Relaxed point defects in Ga2MgSnN4 (Pmn21)

Each is one defect in a periodic cell, named by the atoms that it adds and removes. Nearby atoms may have rearranged, and its site needn't be the most stable one. Unless it was free, the lattice is the bulk crystal's, which may come from another functional.

One interstitial N atom (Ga16Mg8N33Sn8, charge -1), relaxed in r2SCAN:
65
Lattice="6.5926 5.728 -5.3276 6.5926 -5.728 -5.3276 -6.5926 5.728 -5.3276" pbc="T T T"
N 6.576 4.691 -13.894
Ga 4.905 3.745 -13.398
Ga 8.226 3.792 -13.324
N 1.62 3.687 -11.482
N 4.907 3.726 -11.397
N 8.228 3.734 -11.381
N 3.302 6.723 -11.369
N 1.697 9.45 -11.369
N 3.29 0.98 -11.261
N 6.592 0.999 -11.263
N 9.849 1.074 -11.18
Sn 3.229 4.742 -10.775
Ga 1.626 1.901 -10.717
Ga 4.939 1.914 -10.685
Mg 6.572 4.703 -10.698
Ga 1.673 7.628 -10.683
Ga 8.214 1.929 -10.64
Mg 0.068 10.441 -10.632
N 9.887 -1.105 -8.763
N 1.607 1.917 -8.756
N 2.744 4.873 -8.786
N 4.972 1.932 -8.722
N -1.643 1.958 -8.721
N 8.214 1.95 -8.694
N -1.643 7.625 -8.664
N 1.622 7.745 -8.733
N 3.294 -1.022 -8.575
N 6.59 -1.05 -8.637
N -0.14 4.684 -8.629
N 6.726 4.661 -8.624
Mg 9.882 0.901 -8.165
Ga 8.255 -1.992 -8.113
Ga 4.951 -1.95 -8.023
Sn -0.03 0.928 -8.005
Sn 6.607 0.899 -8
Mg 3.29 1.003 -8.021
Ga 1.441 3.71 -8.048
Ga -1.706 3.757 -8.003
Ga 8.303 3.751 -7.989
Sn 0.034 6.648 -8.019
Mg 3.282 6.804 -7.979
Ga 5.236 3.649 -7.876
N 3.875 4.888 -7.853
N 4.93 -2.003 -6.076
N -1.651 3.728 -6.057
N 1.627 3.678 -6.112
N 6.561 -4.748 -5.951
N 6.63 0.942 -5.92
N -0.013 0.988 -5.933
N 3.309 0.979 -5.928
N 5.136 3.599 -5.917
Sn 3.383 4.712 -5.663
Mg 6.589 -1.054 -5.379
Sn 3.287 -1.003 -5.357
Ga -1.666 1.908 -5.379
Mg 0.021 4.707 -5.383
Ga 4.929 -3.808 -5.343
Ga 4.984 1.84 -5.275
Ga 1.643 1.898 -5.346
Sn -3.274 4.738 -5.323
N 1.6 1.903 -3.406
N -1.657 1.999 -3.437
N 3.295 -1.058 -3.283
Sn -0.077 0.899 -2.71
Mg 3.269 0.942 -2.7

One interstitial N atom (Ga16Mg8N33Sn8, charge -3), relaxed in r2SCAN:
65
Lattice="6.5926 5.728 -5.3276 6.5926 -5.728 -5.3276 -6.5926 5.728 -5.3276" pbc="T T T"
N 6.28 4.589 -13.667
Ga 8.22 3.987 -13.445
Mg 3.329 6.709 -13.316
Ga 4.746 3.712 -13.205
N 1.669 9.41 -11.451
N 8.262 3.765 -11.42
N 3.377 0.998 -11.312
N 1.64 3.68 -11.331
N 4.85 3.714 -11.256
N 9.89 1.036 -11.233
N 6.599 1.067 -11.233
N 3.301 6.704 -11.228
Mg 6.565 4.738 -10.812
Ga 8.244 1.97 -10.666
Ga 1.652 7.664 -10.683
Ga 4.92 1.913 -10.613
Mg 0.032 4.711 -10.595
Sn 3.234 4.733 -10.575
Ga 1.665 1.768 -10.521
Mg 0.104 10.497 -10.505
N 1.614 -0.046 -9.4
N 8.234 1.932 -8.715
N -1.597 1.968 -8.685
N 4.919 1.959 -8.657
N 6.603 4.658 -8.667
N -1.731 7.677 -8.723
N 1.628 7.792 -8.73
N 6.66 -1.026 -8.581
N 1.634 2.304 -8.612
N 9.812 -1.021 -8.544
N -0.029 4.84 -8.517
N 3.333 4.822 -8.5
N 3.589 -1.166 -8.446
Sn 0.129 0.908 -8.103
Mg 3.157 0.92 -8.131
Ga 8.235 -1.977 -7.951
Sn 6.574 0.942 -7.983
Ga -1.649 3.794 -7.975
Ga 4.95 3.796 -7.976
Ga 8.252 3.754 -8.035
Sn -0.028 6.823 -7.989
Mg 3.307 6.838 -8.005
Ga 5.116 -2.033 -7.934
Ga 1.639 3.982 -7.892
N 6.536 -4.694 -5.991
N 5.009 -1.996 -5.977
N 0.034 1.045 -5.965
N 3.285 1.029 -5.973
N -1.696 3.761 -6.029
N 1.664 3.824 -5.954
N 4.985 3.778 -6.012
N 6.579 0.996 -5.901
Sn 3.321 -0.968 -5.423
Ga -1.619 1.941 -5.366
Ga 1.646 1.96 -5.356
Ga 4.966 -3.795 -5.306
Ga 4.924 1.947 -5.346
Mg -0.039 4.762 -5.339
Sn 3.336 4.786 -5.286
Sn -3.387 4.786 -5.188
N -1.574 1.929 -3.411
N 1.653 1.952 -3.388
N 3.294 -1.069 -3.329
Sn 0.024 0.892 -2.701
Mg 3.278 0.91 -2.696

One interstitial N atom (Ga16Mg8N33Sn8, charge +2, atomic moments summing to 0.7 μB), loosely relaxed in r2SCAN:
65
Lattice="6.5926 5.728 -5.3276 6.5926 -5.728 -5.3276 -6.5926 5.728 -5.3276" pbc="T T T"
N 6.584 4.711 -13.792
Ga 4.902 3.79 -13.262
Ga 8.275 3.792 -13.268
N 1.681 9.467 -11.355
N 1.678 3.742 -11.32
N 8.266 3.748 -11.335
N 4.918 3.751 -11.329
N 3.287 6.76 -11.253
N 3.406 1.019 -11.225
N 6.598 1.031 -11.234
N 9.791 1.011 -11.232
N 0.485 0.738 -10.772
Mg 6.593 4.717 -10.742
Ga 8.18 1.948 -10.618
Ga 5.027 1.954 -10.615
Mg 0.002 4.734 -10.644
Sn 3.319 4.815 -10.625
Ga 1.662 7.642 -10.639
Ga 2.058 2.092 -10.487
Mg 0.008 10.067 -10.457
N -1.647 1.997 -8.685
N 4.959 2 -8.673
N 8.228 2.001 -8.677
N -1.643 7.736 -8.69
N 1.629 7.737 -8.696
N 3.294 -1.001 -8.554
N 1.678 2.028 -8.627
N 0 4.74 -8.564
N 3.302 4.735 -8.551
N 6.589 4.703 -8.605
N 6.592 -0.999 -8.536
N 9.877 -1.012 -8.542
Ga 4.941 -1.907 -7.982
Ga 8.232 -1.916 -7.961
Sn 0.008 0.987 -7.984
Mg 3.332 0.992 -7.963
Sn 6.596 0.989 -7.959
Mg 9.868 0.997 -7.99
Ga -1.644 3.836 -7.978
Ga 4.934 3.805 -7.967
Ga 8.25 3.806 -7.975
Mg -3.282 6.737 -7.986
Sn -0.006 6.722 -7.986
Mg 3.27 6.745 -7.995
Ga 1.642 3.865 -7.948
N 6.187 -4.657 -6.178
N 4.916 -1.966 -6.016
N -1.654 3.795 -6.042
N 1.65 3.792 -6.014
N 4.919 3.753 -6.016
N 3.297 1.034 -5.904
N 6.589 1.033 -5.882
N -0.003 1.058 -5.873
Ga -1.699 2.003 -5.381
Ga 1.684 1.993 -5.357
Sn 3.273 -0.921 -5.299
Ga 4.926 1.923 -5.306
Sn -3.291 4.771 -5.3
Mg -0.005 4.761 -5.312
Sn 3.29 4.77 -5.288
Ga 4.607 -3.661 -5.232
N -1.71 2.036 -3.424
N 1.671 2.012 -3.374
N 3.292 -0.999 -3.229
Sn -0.034 0.984 -3.084

One interstitial N atom (Ga16Mg8N33Sn8, charge -2, atomic moments summing to 0.8 μB), loosely relaxed in r2SCAN:
65
Lattice="6.5926 5.728 -5.3276 6.5926 -5.728 -5.3276 -6.5926 5.728 -5.3276" pbc="T T T"
N 6.302 4.621 -13.714
Ga 8.252 3.941 -13.394
Mg 3.326 6.715 -13.326
Ga 4.76 3.71 -13.244
N 8.264 3.767 -11.405
N 1.663 9.41 -11.444
N 1.647 3.71 -11.343
N 4.871 3.711 -11.298
N 3.315 0.984 -11.241
N 9.889 1.033 -11.239
N 6.587 1.06 -11.235
N 3.304 6.716 -11.235
Mg 6.572 4.735 -10.773
Ga 8.241 1.962 -10.667
Ga 1.65 7.658 -10.677
Ga 1.631 1.846 -10.563
Ga 4.913 1.911 -10.614
Mg 0.027 4.725 -10.611
Sn 3.257 4.745 -10.601
Mg 0.068 10.481 -10.58
N 1.516 -0.166 -9.303
N 8.237 1.944 -8.719
N -1.604 1.98 -8.69
N 4.931 1.97 -8.663
N -1.719 7.668 -8.708
N 1.635 7.785 -8.722
N 6.669 -1.015 -8.587
N 9.826 -1.019 -8.557
N 1.648 2.243 -8.642
N 6.604 4.674 -8.647
N 3.588 -1.116 -8.47
N -0.014 4.816 -8.53
N 3.336 4.804 -8.525
Sn 0.096 0.942 -8.064
Mg 3.203 0.946 -8.078
Ga 8.241 -1.962 -7.963
Sn 6.584 0.952 -7.987
Ga -1.646 3.801 -7.979
Ga 4.952 3.799 -7.979
Ga 8.254 3.758 -8.032
Sn -0.015 6.797 -7.989
Mg 3.312 6.817 -8.01
Ga 5.117 -2.003 -7.945
Ga 1.655 3.945 -7.924
N 6.547 -4.692 -5.975
N 5.001 -1.991 -5.99
N 3.287 1.026 -5.956
N -1.688 3.761 -6.033
N 1.662 3.804 -5.982
N 4.967 3.768 -6.018
N 0.031 1.041 -5.948
N 6.579 1.005 -5.904
Sn 3.325 -0.966 -5.396
Ga -1.623 1.945 -5.356
Ga 4.958 -3.791 -5.311
Ga 4.925 1.942 -5.337
Ga 1.652 1.958 -5.341
Mg -0.029 4.757 -5.345
Sn 3.322 4.784 -5.301
Sn -3.378 4.744 -5.204
N -1.581 1.95 -3.402
N 1.658 1.96 -3.377
N 3.296 -1.056 -3.307
Sn 0.02 0.913 -2.697
Mg 3.273 0.917 -2.662

One interstitial Mg atom (Ga16Mg9N32Sn8, charge +2), loosely relaxed in r2SCAN:
65
Lattice="6.5926 5.728 -5.3276 6.5926 -5.728 -5.3276 -6.5926 5.728 -5.3276" pbc="T T T"
N 6.606 4.687 -13.91
Ga 4.956 3.776 -13.314
Ga 8.258 3.779 -13.314
Mg 3.328 6.749 -13.333
N 4.935 3.752 -11.369
N 8.281 3.754 -11.369
N 1.695 9.522 -11.36
N 3.411 0.946 -11.296
N 9.805 0.948 -11.295
N 6.609 1.009 -11.258
N 1.606 3.702 -11.288
N 3.307 6.739 -11.238
Ga 1.846 1.801 -10.752
Ga 4.988 1.949 -10.679
Ga 8.228 1.952 -10.679
Ga 1.68 7.721 -10.663
Mg 6.608 4.711 -10.642
Sn 3.298 4.753 -10.65
Mg 0.015 3.011 -9.792
N -1.553 2.01 -8.75
N 1.586 2.01 -8.751
N 4.931 2.024 -8.735
N 8.285 2.024 -8.735
N -1.62 7.709 -8.717
N 1.651 7.711 -8.718
N 0.016 4.696 -8.649
N 3.312 4.712 -8.578
N 6.607 4.73 -8.552
N 3.32 -1.015 -8.541
N 6.611 -0.964 -8.47
N 9.898 -1.013 -8.541
Sn 6.608 1.08 -8.074
Mg 3.291 6.713 -8.056
Ga 4.961 -1.937 -7.964
Ga 8.26 -1.937 -7.964
Mg 3.296 1.019 -8.006
Ga 4.952 3.823 -7.981
Ga 8.26 3.822 -7.981
Sn 0.016 6.69 -8.023
Sn 0.017 0.883 -7.92
Ga -1.693 3.827 -7.916
Ga 1.724 3.829 -7.918
N 5.018 -2.025 -5.961
N 6.609 1.228 -6.008
N -1.613 3.723 -6.002
N 1.645 3.723 -6.003
N 4.928 3.793 -6.032
N 6.608 -4.649 -5.877
N 0.016 0.998 -5.869
N 3.318 1.011 -5.912
Mg 6.609 -0.699 -5.744
Ga 4.778 -3.925 -5.424
Sn 3.326 -0.973 -5.321
Ga -1.63 1.913 -5.297
Ga 1.664 1.913 -5.298
Ga 4.946 1.991 -5.334
Sn -3.247 4.726 -5.29
Mg 0.016 4.735 -5.284
Sn 3.278 4.726 -5.29
Mg 6.608 4.743 -5.345
N -1.627 1.991 -3.342
N 1.66 1.992 -3.344
N 3.311 -1.019 -3.25
Sn 0.018 0.978 -2.653
Mg 3.332 0.983 -2.728

One interstitial Ga atom (Ga17Mg8N32Sn8, charge +3), loosely relaxed in r2SCAN:
65
Lattice="6.5926 5.728 -5.3276 6.5926 -5.728 -5.3276 -6.5926 5.728 -5.3276" pbc="T T T"
N 6.593 4.665 -13.898
Ga 4.946 3.748 -13.301
Ga 8.241 3.749 -13.302
N 4.899 3.726 -11.363
N 8.287 3.725 -11.363
N 1.676 9.473 -11.361
N 3.37 0.92 -11.272
N 9.818 0.92 -11.272
N 1.562 3.658 -11.263
N 6.594 0.991 -11.25
N 3.293 6.704 -11.244
Ga 1.774 1.745 -10.759
Ga 4.956 1.925 -10.685
Ga 8.232 1.924 -10.686
Mg 6.594 4.671 -10.653
Ga 1.654 7.667 -10.668
Sn 3.272 4.729 -10.629
Ga 0.004 3.212 -9.751
N -1.5 2.05 -8.772
N 1.502 2.05 -8.772
N 4.889 2.014 -8.744
N 8.298 2.014 -8.745
N -1.637 7.682 -8.719
N 1.639 7.683 -8.719
N 3.289 4.691 -8.559
N 6.594 4.686 -8.567
N 3.294 -1.035 -8.523
N 9.892 -1.036 -8.522
N 0.001 4.629 -8.455
N 6.593 -0.969 -8.402
Sn 6.594 1.135 -8.11
Ga 4.915 -1.989 -8.006
Ga 8.272 -1.99 -8.005
Mg 3.274 1 -8.01
Mg 9.913 0.999 -8.01
Ga 4.936 3.807 -7.977
Ga 8.252 3.807 -7.977
Sn 0.001 6.679 -8.023
Mg 3.269 6.685 -8.033
Sn 0.001 0.86 -7.906
Ga -1.743 3.814 -7.827
Ga 1.745 3.815 -7.825
Mg 6.592 -0.781 -6.212
N 6.593 1.165 -6.021
N 4.919 3.745 -6.033
N 6.594 -4.735 -5.896
N 5.031 -2.07 -5.937
N 0.001 0.973 -5.858
N 3.301 0.976 -5.917
N -1.645 3.692 -5.933
N 1.648 3.693 -5.932
Ga 4.822 -3.98 -5.43
Sn 3.322 -0.999 -5.302
Ga -1.655 1.87 -5.279
Ga 1.657 1.87 -5.279
Ga 4.94 1.94 -5.34
Sn -3.293 4.698 -5.271
Mg 0.001 4.717 -5.266
Sn 3.296 4.7 -5.27
Mg 6.594 4.677 -5.335
N -1.645 1.944 -3.33
N 1.646 1.944 -3.329
N 3.306 -1.037 -3.232
Sn 0.001 0.924 -2.664
Mg 3.325 0.957 -2.705

One interstitial Ga atom (Ga17Mg8N32Sn8, charge +1), loosely relaxed in r2SCAN:
65
Lattice="6.5926 5.728 -5.3276 6.5926 -5.728 -5.3276 -6.5926 5.728 -5.3276" pbc="T T T"
N 6.67 4.76 -13.951
Ga 4.986 3.789 -13.528
Ga 8.242 3.773 -13.323
N 1.526 3.724 -11.609
N 5.042 3.724 -11.609
N 8.233 3.754 -11.379
N 3.282 6.746 -11.351
N 1.661 9.463 -11.389
N 6.597 1.021 -11.264
N 3.282 1.018 -11.234
N 9.878 1.077 -11.176
Sn 3.284 4.705 -11.134
Ga 1.591 1.97 -10.795
Ga 4.974 1.97 -10.791
Ga 8.226 1.956 -10.662
Mg 6.565 4.722 -10.71
Ga 1.645 7.648 -10.69
Mg 0.081 10.5 -10.643
Ga 3.282 3.287 -9.13
N 9.876 -1.028 -8.666
N -1.599 2 -8.717
N 8.166 2 -8.717
N 1.693 2.097 -8.717
N 4.875 2.096 -8.718
N -1.659 7.655 -8.722
N 1.645 7.696 -8.734
N 3.284 -1.059 -8.597
N 6.492 -0.968 -8.625
N -0.049 4.74 -8.592
N 6.618 4.738 -8.594
Ga 8.174 -1.94 -8.2
Mg 9.876 1.01 -8.162
Ga 4.921 -1.953 -7.997
Mg 3.284 0.869 -7.972
Sn 0.009 0.976 -8.005
Sn 6.558 0.976 -8.004
Ga -1.69 3.795 -8
Ga 8.259 3.795 -7.999
Sn -0.003 6.721 -8.016
Mg 3.284 6.735 -7.962
N 3.284 4.675 -7.79
Ga 1.389 3.868 -7.702
Ga 5.178 3.87 -7.703
N 4.929 -1.973 -6.052
N -1.687 3.737 -6.063
N 6.563 -4.709 -5.938
N -0.024 1.005 -5.939
N 3.282 0.994 -5.935
N 6.587 1.004 -5.939
N 1.513 3.705 -5.826
N 5.055 3.706 -5.827
Sn 3.285 4.754 -5.499
Mg 6.595 -1.006 -5.381
Ga -1.675 1.923 -5.364
Ga 4.938 -3.771 -5.333
Sn 3.284 -0.989 -5.34
Ga 1.622 1.867 -5.309
Ga 4.942 1.868 -5.311
Sn -3.31 4.749 -5.342
Mg -0.106 4.773 -5.317
N 1.632 1.926 -3.392
N -1.671 1.971 -3.408
N 3.284 -1.028 -3.268
Sn -0.025 0.99 -2.69
Mg 3.283 0.982 -2.684

One interstitial Ga atom (Ga17Mg8N32Sn8, charge +2, atomic moments summing to 0.8 μB), loosely relaxed in r2SCAN:
65
Lattice="6.5926 5.728 -5.3276 6.5926 -5.728 -5.3276 -6.5926 5.728 -5.3276" pbc="T T T"
N 6.619 4.73 -13.929
Ga 4.955 3.82 -13.383
Ga 8.235 3.764 -13.325
N 8.24 3.746 -11.378
N 1.589 3.799 -11.436
N 4.978 3.798 -11.437
N 1.636 9.487 -11.378
N 3.284 1.013 -11.255
N 6.609 1.02 -11.286
N 9.876 1.02 -11.255
N 3.285 6.805 -11.301
Ga 1.548 1.945 -10.825
Ga 5.019 1.946 -10.822
Sn 3.283 4.837 -10.848
Ga 8.234 1.946 -10.673
Mg 6.61 4.755 -10.69
Ga 1.629 7.693 -10.668
Mg 0.015 10.485 -10.662
Ga 3.283 2.789 -9.302
N -1.619 1.995 -8.724
N 1.653 2.002 -8.671
N 4.913 2.003 -8.67
N 8.186 1.993 -8.724
N -1.658 7.728 -8.702
N 1.641 7.695 -8.725
N 3.286 -1.089 -8.605
N 6.544 -0.997 -8.602
N 9.875 -0.995 -8.574
N -0.06 4.742 -8.603
N 3.281 4.651 -8.577
N 6.625 4.74 -8.603
Ga 8.205 -1.911 -8.053
Mg 9.877 1.042 -8.073
Ga 4.931 -1.963 -7.996
Sn -0.029 0.952 -7.98
Sn 6.596 0.953 -7.979
Ga -1.68 3.793 -7.987
Ga 8.245 3.792 -7.988
Sn -0.012 6.721 -8.042
Mg 3.284 6.723 -8.018
Ga 1.468 3.881 -7.868
Ga 5.094 3.883 -7.869
Mg 3.283 0.756 -7.833
N 6.55 -4.709 -5.959
N 4.92 -1.982 -6.05
N -1.661 3.759 -6.05
N 1.628 3.764 -5.982
N 4.938 3.764 -5.983
N -0.008 1.043 -5.914
N 6.575 1.044 -5.913
N 3.283 0.992 -5.845
Mg 6.55 -0.972 -5.362
Ga 4.925 -3.783 -5.347
Sn 3.284 -1.006 -5.298
Ga 1.637 1.938 -5.316
Ga 4.929 1.938 -5.315
Ga -1.652 1.965 -5.338
Sn -3.309 4.75 -5.348
Mg -0.04 4.758 -5.335
Sn 3.283 4.785 -5.319
N -1.665 1.967 -3.396
N 1.632 1.998 -3.375
N 3.283 -1.033 -3.237
Sn -0.014 0.991 -2.714
Mg 3.284 0.992 -2.719

One interstitial Sn atom (Ga16Mg8N32Sn9, charge +4), loosely relaxed in r2SCAN:
65
Lattice="6.5926 5.728 -5.3276 6.5926 -5.728 -5.3276 -6.5926 5.728 -5.3276" pbc="T T T"
N 6.594 4.658 -13.903
Ga 4.948 3.747 -13.302
Ga 8.238 3.747 -13.302
Mg 3.297 6.718 -13.319
N 4.903 3.728 -11.366
N 8.284 3.728 -11.365
N 1.668 9.482 -11.361
N 3.417 0.889 -11.296
N 9.77 0.889 -11.296
N 1.586 3.66 -11.292
N 6.593 0.998 -11.239
N 3.29 6.709 -11.235
Ga 1.859 1.715 -10.782
Ga 4.967 1.931 -10.688
Ga 8.22 1.932 -10.688
Ga 1.644 7.671 -10.67
Sn 3.29 4.741 -10.632
Mg 6.594 4.667 -10.637
Sn 0.002 3.207 -9.808
N -1.529 2.03 -8.755
N 1.531 2.03 -8.755
N 4.881 2.029 -8.75
N 8.306 2.028 -8.75
N -1.632 7.687 -8.726
N 1.634 7.687 -8.725
N 3.285 4.686 -8.564
N 3.289 -1.032 -8.516
N 9.898 -1.031 -8.516
N 6.594 4.7 -8.549
N 6.594 -0.965 -8.434
N 0.001 4.631 -8.342
Ga 4.905 -1.991 -8.052
Ga 8.283 -1.992 -8.052
Sn 6.593 1.165 -8.139
Mg 3.254 6.677 -8.051
Mg 3.297 0.99 -7.992
Ga 4.937 3.817 -7.974
Ga 8.25 3.817 -7.974
Sn 0.001 6.703 -8.005
Sn 0.002 0.829 -7.884
Ga -1.785 3.806 -7.77
Ga 1.788 3.806 -7.77
Mg 6.593 -0.754 -6.355
N 5.009 -2.067 -5.963
N 6.594 1.165 -6.04
N 4.927 3.754 -6.033
N 6.593 -4.662 -5.862
N 3.305 0.981 -5.908
N -1.65 3.678 -5.896
N 1.653 3.678 -5.897
N 0.001 0.965 -5.848
Ga 4.736 -4.014 -5.453
Sn 3.304 -0.986 -5.304
Ga -1.655 1.854 -5.267
Ga 1.657 1.854 -5.268
Ga 4.951 1.944 -5.343
Sn -3.301 4.684 -5.256
Mg 0.001 4.723 -5.282
Sn 3.303 4.684 -5.256
Mg 6.594 4.693 -5.33
N -1.65 1.934 -3.318
N 1.652 1.933 -3.318
N 3.309 -1.042 -3.236
Sn 0.001 0.934 -2.654
Mg 3.34 0.949 -2.724

One interstitial Sn atom (Ga16Mg8N32Sn9, charge +2), loosely relaxed in r2SCAN:
65
Lattice="6.5926 5.728 -5.3276 6.5926 -5.728 -5.3276 -6.5926 5.728 -5.3276" pbc="T T T"
N 6.594 4.679 -13.916
Ga 4.966 3.752 -13.298
Ga 8.222 3.751 -13.298
Mg 3.316 6.716 -13.334
N 1.754 3.643 -11.536
N 4.939 3.737 -11.361
N 8.247 3.737 -11.361
N 1.629 9.432 -11.382
N 3.335 0.947 -11.267
N 9.849 0.945 -11.269
N 3.278 6.688 -11.251
N 6.593 1.079 -11.14
Ga 1.722 1.851 -10.779
Ga 4.926 1.948 -10.657
Ga 8.26 1.948 -10.657
Sn 3.275 4.713 -10.681
Mg 6.593 4.699 -10.664
Ga 1.617 7.612 -10.686
Sn -0.006 3.666 -9.515
N 4.885 2.005 -8.724
N 8.304 2.005 -8.724
N -1.56 2.071 -8.725
N 1.566 2.064 -8.722
N -1.62 7.676 -8.72
N 1.622 7.676 -8.721
N 3.223 -1.009 -8.554
N 9.966 -1.008 -8.557
N 3.297 4.679 -8.578
N 6.593 4.696 -8.589
N 6.595 -1.02 -8.532
Ga 4.843 -2.011 -8.158
Ga 8.348 -2.012 -8.158
Sn 6.594 1.072 -8.172
Sn 0.002 0.885 -7.955
Mg 3.28 0.988 -8.004
Ga 4.963 3.794 -7.993
Ga 8.223 3.794 -7.992
Mg 3.263 6.678 -8.029
Sn 0.002 6.732 -7.894
Ga -1.881 3.772 -7.662
Ga 1.878 3.766 -7.671
N 0 4.678 -7.706
Mg 6.598 -0.966 -6.416
N 4.843 -2.085 -6.206
N 6.594 1.029 -6.06
N 4.966 3.704 -6.055
N 6.593 -4.746 -5.894
N 0.001 0.993 -5.908
N 3.319 0.958 -5.922
N -1.765 3.662 -5.797
N 1.766 3.66 -5.804
Ga 4.869 -3.883 -5.46
Sn 3.319 -1.016 -5.354
Ga 4.979 1.883 -5.358
Mg 0.002 4.705 -5.45
Ga -1.677 1.819 -5.278
Ga 1.68 1.818 -5.281
Sn -3.403 4.74 -5.265
Sn 3.403 4.735 -5.269
Mg 6.593 4.683 -5.345
N -1.652 1.883 -3.36
N 1.656 1.883 -3.363
N 3.296 -1.048 -3.25
Sn 0.002 0.927 -2.654
Mg 3.332 0.951 -2.7

One interstitial Sn atom (Ga16Mg8N32Sn9, charge +3, atomic moments summing to 0.8 μB), loosely relaxed in r2SCAN:
65
Lattice="6.5926 5.728 -5.3276 6.5926 -5.728 -5.3276 -6.5926 5.728 -5.3276" pbc="T T T"
N 6.593 4.669 -13.909
Ga 4.955 3.751 -13.301
Ga 8.232 3.751 -13.301
Mg 3.311 6.719 -13.326
N 1.677 3.655 -11.413
N 4.924 3.729 -11.366
N 8.262 3.729 -11.366
N 1.651 9.449 -11.371
N 3.367 0.922 -11.278
N 9.821 0.922 -11.278
N 6.594 1.04 -11.184
N 3.286 6.697 -11.243
Ga 1.769 1.771 -10.789
Ga 4.94 1.939 -10.669
Ga 8.248 1.939 -10.669
Sn 3.289 4.726 -10.656
Mg 6.593 4.679 -10.654
Ga 1.632 7.636 -10.677
Sn 0.003 3.461 -9.662
N 1.542 2.05 -8.74
N 4.878 2.017 -8.735
N 8.309 2.017 -8.735
N -1.54 2.05 -8.74
N -1.63 7.684 -8.723
N 1.631 7.684 -8.723
N 3.294 4.683 -8.572
N 6.594 4.689 -8.577
N 3.258 -1.02 -8.536
N 6.593 -0.987 -8.487
N 9.929 -1.019 -8.535
Sn 6.594 1.126 -8.16
Ga 4.877 -2 -8.107
Ga 8.31 -2 -8.107
Mg 3.283 0.99 -7.999
Ga 4.95 3.805 -7.982
Ga 8.237 3.805 -7.982
N 0.002 4.67 -7.994
Mg 3.26 6.677 -8.038
Sn 0.001 0.859 -7.916
Sn 0.001 6.732 -7.944
Ga -1.837 3.79 -7.715
Ga 1.84 3.79 -7.714
Mg 6.592 -0.854 -6.402
N 4.917 -2.073 -6.087
N 6.594 1.091 -6.049
N 4.943 3.722 -6.043
N 6.593 -4.742 -5.894
N 0.001 0.979 -5.874
N 3.309 0.969 -5.916
N -1.706 3.673 -5.848
N 1.708 3.673 -5.847
Ga 4.826 -3.956 -5.461
Mg 0.001 4.717 -5.368
Sn 3.305 -1.002 -5.329
Ga -1.667 1.839 -5.271
Ga 1.669 1.839 -5.271
Ga 4.963 1.908 -5.35
Sn -3.353 4.713 -5.261
Sn 3.356 4.714 -5.26
Mg 6.594 4.675 -5.339
N -1.651 1.909 -3.339
N 1.653 1.909 -3.339
N 3.301 -1.045 -3.244
Sn 0.001 0.921 -2.66
Mg 3.335 0.95 -2.71

N in place of one Mg atom (Ga16Mg7N33Sn8, charge +1), loosely relaxed in r2SCAN:
64
Lattice="6.5926 5.728 -5.3276 6.5926 -5.728 -5.3276 -6.5926 5.728 -5.3276" pbc="T T T"
N 6.595 4.705 -13.852
Ga 4.908 3.792 -13.295
Ga 8.283 3.793 -13.295
N 1.183 3.771 -11.393
N 1.676 9.521 -11.373
N 6.595 1.142 -11.273
N 4.794 3.791 -11.348
N 8.396 3.79 -11.347
N 3.273 1.051 -11.244
N 9.919 1.052 -11.243
N 3.262 6.74 -11.245
Mg 6.595 4.711 -10.702
Ga 1.635 7.703 -10.671
Ga 1.595 1.808 -10.609
Ga 4.936 1.979 -10.647
Ga 8.254 1.978 -10.647
Sn 3.134 4.791 -10.633
Mg 0.003 10.4 -10.637
N 6.595 -0.956 -8.73
N -1.633 1.971 -8.695
N 1.638 1.972 -8.696
N 4.94 1.998 -8.713
N 8.25 1.997 -8.713
N -1.651 7.737 -8.717
N 1.655 7.738 -8.716
N 3.255 4.706 -8.574
N 6.595 4.695 -8.609
N 3.353 -1.024 -8.545
N 9.838 -1.024 -8.544
Ga 5.043 -1.932 -8.163
Ga 8.148 -1.932 -8.164
N 0.003 4.705 -8.216
Sn 0.004 0.961 -7.955
Mg 3.319 1.001 -8.001
Sn 6.594 1.004 -8.005
Mg 9.872 1.001 -8
Ga 4.934 3.796 -8
Ga 8.256 3.795 -8.001
Sn 0.002 6.719 -8.048
Mg 3.282 6.731 -8.012
Ga -1.635 3.782 -7.946
Ga 1.641 3.782 -7.946
N 5.414 -1.957 -6.065
N 6.594 1.201 -5.98
N -1.69 3.709 -5.992
N 1.695 3.71 -5.992
N 4.922 3.793 -6.044
N 6.595 -4.787 -5.909
N 0.003 1.013 -5.891
N 3.335 1.013 -5.918
N 6.594 -1.429 -5.581
Mg 0.002 4.79 -5.544
Ga 5.004 -3.919 -5.28
Sn 3.464 -0.937 -5.308
Ga -1.66 1.903 -5.315
Ga 1.666 1.903 -5.316
Ga 4.962 1.974 -5.344
Sn -3.289 4.775 -5.32
Sn 3.294 4.775 -5.32
N -1.631 1.956 -3.359
N 1.636 1.956 -3.359
N 3.343 -1.023 -3.248
Sn 0.002 0.923 -2.675
Mg 3.315 1.001 -2.685
